Relaxed point defects in Sc5Ta2N8 (C2/m)

Each is one defect in a periodic cell, named by the atoms that it adds and removes. Nearby atoms may have rearranged, and its site needn't be the most stable one. Unless it was free, the lattice is the bulk crystal's, which may come from another functional.

One interstitial He atom (HeN40Sc25Ta10), relaxed in r2SCAN with the lattice free:
76
Lattice="-7.3528 -3.1282 5.145 9.1192 0.0024 5.1491 -5.4893 9.3847 0.0011" pbc="T T T"
N -1.839 3.127 1.26
N -1.98 -0.002 1.416
N 1.005 1.625 1.386
N -4.486 4.755 1.385
N -1.985 6.255 1.424
N -4.486 7.753 1.388
Ta 1.748 -0.001 2.478
Ta -3.741 3.125 2.475
Ta -3.576 -0.003 2.637
Sc -0.915 1.537 2.56
Ta 1.916 3.13 2.64
Sc -6.405 4.667 2.555
Sc -0.913 4.714 2.562
Ta -3.576 6.256 2.641
Sc -6.402 7.844 2.557
Sc -0.914 7.796 2.567
N -2.833 -1.628 3.729
N 0.152 -0.001 3.699
N 2.659 1.494 3.732
N -2.831 1.628 3.729
N -5.332 3.127 3.693
N -2.832 4.627 3.731
N -8.331 4.767 3.715
N 2.663 4.756 3.736
N 0.155 6.256 3.703
N -2.831 7.884 3.732
N -5.477 -0.001 3.854
N 5.505 0 3.858
N 0.014 3.126 3.856
N -5.478 6.255 3.857
Sc -4.59 -1.566 5.13
Sc -7.335 -0.011 5.13
Sc 3.646 -0.001 5.132
Sc -4.586 1.56 5.132
Sc 0.9 1.562 5.129
Sc 6.391 1.564 5.133
He -7.335 3.126 5.131
Sc -1.845 3.126 5.13
Sc -10.084 4.693 5.129
Sc -4.586 4.693 5.133
Sc 0.901 4.692 5.133
Sc -7.335 6.263 5.132
Sc 3.647 6.257 5.135
Sc -4.589 7.82 5.133
Sc 0.902 7.822 5.136
N 1.787 -0.001 6.407
N -3.703 3.127 6.409
N -9.193 6.254 6.407
N 1.788 6.257 6.409
N -0.859 -1.633 6.532
N -6.339 1.486 6.547
N 4.633 1.5 6.534
N -0.861 1.628 6.529
N -0.861 4.627 6.53
N -6.339 4.765 6.547
N -0.857 7.889 6.534
N -3.84 -0.003 6.564
N 1.647 3.128 6.562
N -3.84 6.256 6.565
Ta -0.114 -0.001 7.625
Ta -5.596 3.128 7.636
Ta -0.114 6.254 7.625
Sc 2.714 -1.588 7.706
Sc -2.775 -1.541 7.703
Sc -2.776 1.538 7.707
Sc 2.716 1.587 7.699
Sc -2.775 4.717 7.704
Ta 0.045 3.127 7.775
Ta -5.437 6.256 7.786
N -1.711 -0.001 8.846
N -1.71 6.258 8.847
N 0.798 -1.496 8.878
N 0.788 1.491 8.864
N -4.69 4.627 8.882
N -1.848 3.128 9.001
Sc -0.965 1.562 10.277
